Relaxed structures: I-42d ZnCN2(100) on P63mc BeO(10-10)

1 cell of ZnCN2(100) on 4 of BeO(10-10), with [001] along [1-210]; the film is strained by +0.5% and −1.3% in the plane and +1.4% along its normal. The learned potential PET-MAD placed the film on the substrate, for up to three pairs of terminations. DFT then relaxed up to 6 Å on each side of the interface, with the rest of the substrate held and the rest of the film rigid, and the same atoms of each slab alone.

The interface (56 Be, 20 C, 40 N, 56 O and 20 Zn atoms), relaxed in r2SCAN+rVV10:
192
Lattice="5.3774 0 0 0 8.7324 0 0 0 51.84" pbc="T T F"
O 2.688 2.743 6.531
O 5.376 2.743 6.531
O 2.688 7.109 6.531
O 5.376 7.109 6.531
Be 2.687 4.226 6.753
Be 5.376 4.226 6.753
Be 2.687 8.592 6.753
Be 5.376 8.592 6.753
O 1.342 0.538 7.23
O 4.031 0.538 7.23
Be 1.344 2.197 7.165
Be 4.032 2.197 7.165
O 1.342 4.905 7.23
O 4.031 4.905 7.23
Be 1.344 6.563 7.165
Be 4.032 6.563 7.165
O 1.343 2.722 8.823
O 4.032 2.722 8.823
O 1.343 7.088 8.823
O 4.032 7.088 8.823
Be 1.344 4.351 8.854
Be 4.033 4.351 8.854
Be 1.344 8.717 8.854
Be 4.033 8.717 8.854
O 0 0.537 9.581
O 2.689 0.537 9.581
Be 0 2.193 9.575
Be 2.688 2.193 9.575
O 0 4.903 9.581
O 2.689 4.903 9.581
Be 0 6.559 9.575
Be 2.688 6.559 9.575
Be 0 0 11.136
Be 2.689 0 11.136
O 0 2.716 11.136
O 2.689 2.716 11.136
Be 0 4.366 11.136
Be 2.689 4.366 11.136
O 0 7.082 11.136
O 2.689 7.082 11.136
O 1.344 0.533 11.912
O 4.033 0.533 11.912
Be 1.344 2.183 11.912
Be 4.033 2.183 11.912
O 1.344 4.899 11.912
O 4.033 4.899 11.912
Be 1.344 6.549 11.912
Be 4.033 6.549 11.912
Be 1.344 0 13.464
Be 4.033 0 13.464
O 1.344 2.716 13.464
O 4.033 2.716 13.464
Be 1.344 4.366 13.464
Be 4.033 4.366 13.464
O 1.344 7.082 13.464
O 4.033 7.082 13.464
O 0 0.533 14.241
O 2.689 0.533 14.241
Be 0 2.183 14.241
Be 2.689 2.183 14.241
O 0 4.899 14.241
O 2.689 4.899 14.241
Be 0 6.549 14.241
Be 2.689 6.549 14.241
Be 0 0 15.793
Be 2.689 0 15.793
O 0 2.716 15.793
O 2.689 2.716 15.793
Be 0 4.366 15.793
Be 2.689 4.366 15.793
O 0 7.082 15.793
O 2.689 7.082 15.793
O 1.344 0.533 16.569
O 4.033 0.533 16.569
Be 1.344 2.183 16.569
Be 4.033 2.183 16.569
O 1.344 4.899 16.569
O 4.033 4.899 16.569
Be 1.344 6.549 16.569
Be 4.033 6.549 16.569
Be 1.343 0.021 18.139
Be 4.035 0.021 18.137
O 1.346 2.718 18.129
O 4.033 2.717 18.125
Be 1.334 4.359 18.12
Be 4.041 4.356 18.117
O 1.342 7.082 18.126
O 4.034 7.083 18.123
Be 2.69 6.555 18.847
O 2.69 0.533 18.882
O 5.376 0.531 18.885
Be 0.001 2.165 18.904
Be 2.69 2.161 18.898
O 2.692 4.908 18.861
O 5.371 4.902 18.901
Be 5.375 6.542 18.858
Be 2.678 4.365 20.395
Be 0.003 0.038 20.547
Be 2.687 0.041 20.542
O 2.701 2.727 20.483
O 5.373 2.717 20.468
Be 0.005 4.346 20.523
O 2.692 7.084 20.471
O 5.372 7.071 20.484
Be 1.348 6.444 20.964
Be 4.027 6.442 20.98
Be 4.041 2.07 21.144
O 1.346 0.545 21.173
O 4.032 0.544 21.187
Be 1.355 2.086 21.195
O 1.374 4.941 21.157
O 3.995 4.925 21.211
N 1.294 2.81 22.894
Zn 2.818 4.196 22.86
N 4.238 2.737 23.14
C 0.111 2.839 23.083
N 2.491 5.582 24.141
C 1.297 5.889 24.36
N 0.165 6.231 24.511
Zn 3.828 1.668 24.704
Zn 3.91 5.872 25.415
N 5.355 0.877 25.605
C 1.105 1.351 25.597
N 2.224 1.828 25.707
N 4.001 4.162 26.629
N 3.584 7.334 26.756
Zn 2.413 3.166 27.245
C 5.103 4.155 27.165
C 2.466 7.383 27.245
Zn 5.151 8.397 27.229
N 0.831 4.224 27.687
N 1.352 7.367 27.749
N 4.909 0.979 28.751
C 3.767 1.41 28.805
N 2.627 1.847 28.756
Zn 1.078 5.782 28.946
Zn 1.079 1.411 29.861
N 2.629 5.341 30.048
C 3.769 5.778 29.998
N 4.908 6.22 30.05
N 0.853 2.984 31.104
N 1.303 8.579 31.114
C 5.112 3.017 31.603
Zn 2.424 4.068 31.604
Zn 5.112 7.489 31.609
C 2.424 8.544 31.606
N 3.994 2.982 32.103
N 3.545 8.581 32.1
N 2.221 5.345 33.157
C 1.079 5.776 33.21
N 5.316 6.213 33.162
Zn 3.767 1.416 33.351
Zn 3.768 5.777 34.266
C 1.081 1.411 34.403
N 5.318 0.975 34.454
N 2.219 1.854 34.456
N 3.991 4.213 35.519
N 3.542 7.35 35.509
Zn 2.423 3.123 36.014
C 5.113 4.177 36.012
C 2.424 7.383 36.009
Zn 5.113 8.434 36.01
N 0.856 4.214 36.505
N 1.305 7.348 36.508
N 4.909 0.979 37.562
C 3.767 1.41 37.615
N 2.627 1.847 37.567
Zn 1.078 5.782 37.757
Zn 1.079 1.411 38.672
C 3.769 5.778 38.809
N 2.629 5.341 38.859
N 4.908 6.22 38.861
N 0.832 2.962 39.92
N 1.342 8.553 39.85
Zn 2.424 4.005 40.34
C 5.109 3.022 40.444
Zn 5.141 7.54 40.392
C 2.444 8.524 40.374
N 3.545 8.558 40.894
N 4.008 3.016 40.975
N 2.251 5.263 41.962
C 1.16 5.797 42.019
N 0.048 6.304 41.979
Zn 3.852 1.324 42.215
Zn 3.957 5.432 42.829
N 0.173 0.891 42.949
C 1.25 1.34 43.175
N 2.401 1.771 43.414
N 4.057 4.418 44.435
Zn 2.493 3.308 44.535
C 5.197 4.142 44.879
N 0.9 3.921 45.329

The strained slab of I-42d ZnCN2(100) alone (20 C, 40 N and 20 Zn atoms), relaxed in r2SCAN+rVV10:
80
Lattice="5.3774 0 0 0 8.7324 0 0 0 38.4" pbc="T T F"
N 0.935 3.228 7.659
C 5.231 3.047 8.122
Zn 2.51 3.894 8.448
N 4.08 2.8 8.567
N 2.415 5.422 9.59
C 1.262 5.859 9.831
N 0.181 6.312 10.036
Zn 3.952 1.772 10.156
Zn 3.873 5.857 10.778
N 0.038 0.9 11.036
C 1.153 1.403 10.988
N 2.252 1.927 11.04
N 4.016 4.169 12.038
N 3.565 7.354 12.121
C 5.116 4.162 12.573
C 2.461 7.397 12.639
Zn 5.155 8.383 12.61
Zn 2.43 3.187 12.656
N 0.844 4.227 13.095
N 1.357 7.378 13.168
N 4.917 0.978 14.143
N 2.634 1.846 14.148
C 3.775 1.41 14.196
Zn 1.086 5.781 14.337
Zn 1.087 1.411 15.252
N 2.637 5.341 15.44
C 3.777 5.777 15.389
N 4.915 6.219 15.441
N 0.86 2.983 16.495
N 1.31 8.579 16.505
C 5.12 3.016 16.995
Zn 2.431 4.068 16.996
Zn 5.119 7.488 17
C 2.432 8.543 16.998
N 4.001 2.981 17.494
N 3.552 8.58 17.491
N 2.228 5.344 18.548
C 1.086 5.776 18.602
N 5.323 6.212 18.553
Zn 3.774 1.415 18.743
Zn 3.776 5.777 19.658
N 5.325 0.975 19.845
C 1.088 1.411 19.795
N 2.227 1.853 19.847
N 3.999 4.212 20.911
N 3.549 7.35 20.901
Zn 2.43 3.122 21.406
C 5.12 4.177 21.403
C 2.431 7.382 21.4
Zn 5.12 8.434 21.401
N 0.864 4.214 21.897
N 1.312 7.348 21.9
N 4.917 0.978 22.954
C 3.775 1.41 23.007
N 2.634 1.846 22.959
Zn 1.086 5.781 23.148
Zn 1.087 1.411 24.063
C 3.777 5.777 24.2
N 2.637 5.341 24.251
N 4.915 6.219 24.252
N 1.35 8.553 25.242
N 0.84 2.961 25.312
Zn 2.432 4.004 25.732
C 5.116 3.022 25.836
Zn 5.149 7.539 25.784
C 2.451 8.524 25.765
N 3.553 8.557 26.285
N 4.015 3.015 26.366
N 2.258 5.262 27.354
C 1.167 5.797 27.411
N 0.056 6.303 27.37
Zn 3.86 1.324 27.607
Zn 3.964 5.431 28.22
N 0.18 0.891 28.341
C 1.257 1.339 28.567
N 2.409 1.77 28.806
N 4.065 4.417 29.826
Zn 2.5 3.308 29.927
C 5.205 4.142 30.27
N 0.907 3.92 30.72

The interface (56 Be, 20 C, 40 N, 56 O and 20 Zn atoms), relaxed in r2SCAN+rVV10:
192
Lattice="5.3774 0 0 0 8.7324 0 0 0 51.2" pbc="T T F"
O 2.688 2.743 6.809
O 5.376 2.743 6.809
O 2.688 7.109 6.809
O 5.376 7.109 6.809
Be 2.687 4.226 7.031
Be 5.376 4.226 7.031
Be 2.687 8.592 7.031
Be 5.376 8.592 7.031
Be 1.344 2.197 7.443
Be 4.032 2.197 7.443
Be 1.344 6.563 7.443
Be 4.032 6.563 7.443
O 1.342 0.538 7.508
O 4.031 0.538 7.508
O 1.342 4.905 7.508
O 4.031 4.905 7.508
O 1.343 2.722 9.101
O 4.032 2.722 9.101
Be 1.344 4.351 9.132
Be 4.033 4.351 9.132
O 1.343 7.088 9.101
O 4.032 7.088 9.101
Be 1.344 8.717 9.132
Be 4.033 8.717 9.132
O 0 0.537 9.859
O 2.689 0.537 9.859
Be 0 2.193 9.853
Be 2.688 2.193 9.853
O 0 4.903 9.859
O 2.689 4.903 9.859
Be 0 6.559 9.853
Be 2.688 6.559 9.853
Be 0 0 11.414
Be 2.689 0 11.414
O 0 2.716 11.414
O 2.689 2.716 11.414
Be 0 4.366 11.414
Be 2.689 4.366 11.414
O 0 7.082 11.414
O 2.689 7.082 11.414
O 1.344 0.533 12.19
O 4.033 0.533 12.19
Be 1.344 2.183 12.19
Be 4.033 2.183 12.19
O 1.344 4.899 12.19
O 4.033 4.899 12.19
Be 1.344 6.549 12.19
Be 4.033 6.549 12.19
Be 1.344 0 13.742
Be 4.033 0 13.742
O 1.344 2.716 13.742
O 4.033 2.716 13.742
Be 1.344 4.366 13.742
Be 4.033 4.366 13.742
O 1.344 7.082 13.742
O 4.033 7.082 13.742
O 0 0.533 14.518
O 2.689 0.533 14.518
Be 0 2.183 14.518
Be 2.689 2.183 14.518
O 0 4.899 14.518
O 2.689 4.899 14.518
Be 0 6.549 14.518
Be 2.689 6.549 14.518
Be 0 0 16.071
Be 2.689 0 16.071
O 0 2.716 16.071
O 2.689 2.716 16.071
Be 0 4.366 16.071
Be 2.689 4.366 16.071
O 0 7.082 16.071
O 2.689 7.082 16.071
O 1.344 0.533 16.847
O 4.033 0.533 16.847
Be 1.344 2.183 16.847
Be 4.033 2.183 16.847
O 1.344 4.899 16.847
O 4.033 4.899 16.847
Be 1.344 6.549 16.847
Be 4.033 6.549 16.847
Be 1.332 0.002 18.4
O 1.339 2.717 18.405
O 4.034 2.719 18.404
Be 1.344 4.387 18.415
Be 4.035 4.391 18.416
O 1.346 7.092 18.406
O 4.038 7.084 18.414
Be 4.039 8.727 18.401
O 2.685 0.546 19.146
Be 2.687 2.192 19.128
Be 5.372 2.177 19.141
O 5.37 0.537 19.189
O 0.004 4.905 19.161
O 2.688 4.903 19.156
Be 0.022 6.536 19.18
Be 2.678 6.528 19.166
Be 2.666 0.006 20.686
O 2.686 2.722 20.751
O 5.367 2.707 20.769
Be 0.015 4.403 20.827
Be 2.681 4.403 20.833
O 0.013 7.095 20.786
O 2.702 7.098 20.758
Be 0 8.722 20.826
Be 4.047 6.407 21.236
Be 1.345 2.085 21.255
Be 4.016 2.085 21.265
O 4.039 4.93 21.431
O 1.365 0.581 21.469
O 3.98 0.566 21.482
O 1.347 4.906 21.458
Be 1.374 6.444 21.572
Zn 2.878 8.56 23.17
N 1.475 7.088 23.266
C 0.347 7.541 23.588
N 4.642 7.93 23.911
N 2.841 1.331 24.461
N 3.241 4.729 24.554
Zn 1.702 5.753 24.941
C 1.759 1.559 24.995
C 4.333 4.838 25.035
Zn 4.463 0.75 25.453
N 0.69 1.806 25.517
N 0.09 4.885 25.553
N 1.916 7.158 26.463
C 3.021 7.625 26.684
Zn 0.443 3.405 26.77
N 4.119 8.145 26.85
Zn 0.415 7.546 27.683
N 4.267 2.67 27.797
C 3.158 3.195 27.786
N 2.057 3.719 27.842
N 0.703 0.396 28.941
N 0.253 5.991 28.931
C 1.824 0.431 29.434
Zn 4.512 1.486 29.436
Zn 1.824 4.907 29.432
C 4.512 5.958 29.431
N 2.945 0.394 29.927
N 3.394 5.993 29.93
N 4.716 2.762 30.989
C 0.479 3.199 31.037
N 1.621 3.63 30.984
Zn 3.167 7.559 31.178
Zn 3.168 3.197 32.093
C 0.481 7.563 32.231
N 1.619 7.121 32.283
N 4.718 8 32.281
N 2.942 1.625 33.336
N 3.392 4.762 33.346
Zn 4.513 0.54 33.837
C 1.824 1.592 33.836
C 4.513 4.798 33.839
Zn 1.823 5.852 33.842
N 0.705 1.627 34.336
N 0.256 4.761 34.333
N 2.027 7.128 35.394
C 3.167 7.565 35.443
N 4.31 7.996 35.389
Zn 0.478 3.193 35.584
Zn 0.48 7.564 36.499
C 3.17 3.197 36.636
N 4.308 2.755 36.688
N 2.029 3.634 36.686
N 0.253 5.991 37.742
N 0.703 0.396 37.752
C 1.824 0.431 38.245
Zn 4.512 1.486 38.247
Zn 1.824 4.907 38.243
C 4.512 5.958 38.242
N 2.945 0.394 38.738
N 3.394 5.993 38.741
N 4.753 2.672 39.856
C 0.478 3.197 39.883
N 1.581 3.72 39.852
Zn 3.166 7.56 39.962
Zn 3.166 3.197 40.911
C 0.476 7.561 41.011
N 1.605 7.1 41.051
N 4.724 8.02 41.054
N 2.889 1.663 42.125
N 3.435 4.72 42.137
Zn 4.452 0.651 42.551
Zn 1.876 5.743 42.553
C 1.866 1.248 42.663
C 4.461 5.139 42.667
N 0.884 0.813 43.218
N 0.067 5.579 43.216
Zn 0.478 7.565 44.223
N 2.202 6.818 44.373
C 3.165 7.564 44.394
N 4.129 8.309 44.373

The strained slab of I-42d ZnCN2(100) alone (20 C, 40 N and 20 Zn atoms), relaxed in r2SCAN+rVV10:
80
Lattice="5.3774 0 0 0 8.7324 0 0 0 34.56" pbc="T T F"
N 1.429 6.87 6.737
C 0.464 7.615 6.717
N 4.876 8.36 6.736
Zn 3.154 7.611 6.896
N 2.736 0.894 7.861
N 3.567 5.605 7.862
C 1.756 1.309 8.442
C 4.547 5.191 8.442
Zn 4.543 0.69 8.544
Zn 1.76 5.811 8.548
N 0.73 1.707 8.995
N 0.196 4.792 8.995
N 2.021 7.154 10.058
C 3.151 7.617 10.115
N 4.281 8.08 10.056
Zn 0.464 3.249 10.198
Zn 0.462 7.618 11.139
C 3.153 3.251 11.235
N 4.258 2.726 11.267
N 2.048 3.775 11.264
N 0.684 0.45 12.383
N 0.234 6.045 12.372
C 1.806 0.486 12.875
Zn 4.493 1.54 12.878
Zn 1.806 4.961 12.873
C 4.494 6.013 12.872
N 2.926 0.449 13.369
N 3.375 6.047 13.372
N 4.697 2.817 14.431
N 1.602 3.684 14.425
C 0.46 3.253 14.479
Zn 3.149 7.614 14.62
Zn 3.15 3.252 15.535
N 1.601 7.176 15.724
C 0.462 7.618 15.672
N 4.699 8.054 15.723
N 2.923 1.679 16.778
N 3.373 4.816 16.788
Zn 4.494 0.595 17.279
C 1.805 1.647 17.278
C 4.495 4.852 17.281
Zn 1.805 5.907 17.283
N 0.686 1.681 17.777
N 0.238 4.815 17.774
N 2.009 7.183 18.836
N 4.291 8.051 18.831
C 3.149 7.619 18.884
Zn 0.46 3.247 19.026
Zn 0.461 7.618 19.941
N 4.289 2.809 20.13
C 3.151 3.252 20.078
N 2.011 3.688 20.128
N 0.684 0.45 21.194
N 0.234 6.045 21.183
C 1.806 0.486 21.686
Zn 4.493 1.54 21.689
Zn 1.806 4.961 21.684
C 4.494 6.013 21.683
N 2.926 0.449 22.18
N 3.375 6.047 22.183
N 4.735 2.727 23.298
C 0.459 3.252 23.325
N 1.563 3.775 23.293
Zn 3.147 7.614 23.404
Zn 3.147 3.251 24.352
N 1.586 7.154 24.493
C 0.458 7.616 24.453
N 4.706 8.075 24.496
N 2.871 1.718 25.567
N 3.416 4.775 25.578
Zn 4.433 0.706 25.992
Zn 1.858 5.797 25.995
C 1.847 1.302 26.104
C 4.442 5.193 26.109
N 0.865 0.868 26.66
N 0.048 5.633 26.658
Zn 0.459 7.62 27.665
N 2.184 6.872 27.815
C 3.146 7.619 27.835
N 4.11 8.363 27.815
